Relaxed point defects in Ti4HfN4 (I4/m)

Each is one defect in a periodic cell, named by the atoms that it adds and removes. Nearby atoms may have rearranged, and its site needn't be the most stable one. Unless it was free, the lattice is the bulk crystal's, which may come from another functional.

One N vacancy (Hf8N31Ti32), relaxed in r2SCAN:
71
Lattice="-6.8338 6.8338 0 -6.8338 -6.8338 0 6.8338 0 8.4413" pbc="T T T"
N -7.54 -4.757 0
Ti -5.547 -4.271 0
Ti -8.17 -2.683 0
Ti -10.993 -1.27 0
Ti -4.068 -1.208 0
N -8.921 -0.703 0
N -2.086 -0.682 0
Hf -6.83 0.001 0
N -11.587 0.679 0
N -4.75 0.719 0
Ti -9.5 1.253 0
Ti -2.683 1.304 0
N -7.521 2.063 0
Ti -5.572 2.683 0
Ti -8.076 4.129 0
N -6.129 4.746 0
Hf -6.85 6.815 0
Hf -3.432 -3.411 2.013
Ti -4.677 -6.11 2.11
N -5.501 -4.105 2.096
N -8.163 -2.712 2.115
N -1.336 -2.721 2.111
Ti -6.093 -2.128 2.139
N -4.131 -1.332 2.094
Ti -8.964 -0.752 2.103
Ti -2.171 -0.727 2.107
Ti -4.693 0.733 2.107
N -9.549 1.333 2.114
N -2.718 1.336 2.118
Ti -7.567 2.144 2.113
Ti -0.719 2.182 2.089
N -5.502 2.714 2.122
Hf -3.419 3.418 2.115
Ti -6.106 4.672 2.109
N -4.112 5.5 2.124
Ti -2.681 -5.572 4.217
Ti -5.573 -4.15 4.203
Ti -1.268 -2.676 4.216
N -6.134 -2.089 4.218
N 0.699 -2.089 4.223
Ti -4.152 -1.26 4.2
N -8.919 -0.7 4.227
N -2.085 -0.7 4.214
Hf -6.834 0.007 4.229
Hf 0 0.007 4.212
N -4.744 0.707 4.227
N 2.09 0.707 4.214
Ti -2.681 1.262 4.225
N -7.54 2.088 4.226
N -0.706 2.088 4.215
Ti -5.573 2.684 4.239
Ti -1.268 4.158 4.225
Ti -4.152 5.574 4.241
N -2.718 -5.498 6.324
Hf -3.419 -3.416 6.326
N -1.329 -2.712 6.327
Ti -6.106 -2.162 6.333
Ti 0.741 -2.128 6.302
N -4.112 -1.334 6.317
N 2.703 -1.332 6.347
Ti -2.13 -0.752 6.338
Ti -4.677 0.724 6.331
Ti 2.141 0.733 6.334
N -2.715 1.333 6.327
Ti -0.734 2.144 6.328
N -5.501 2.729 6.345
N 1.332 2.714 6.32
N -1.336 4.113 6.33
Ti -2.171 6.106 6.335
Ti -0.719 -4.652 6.352
Hf -3.432 3.423 6.428
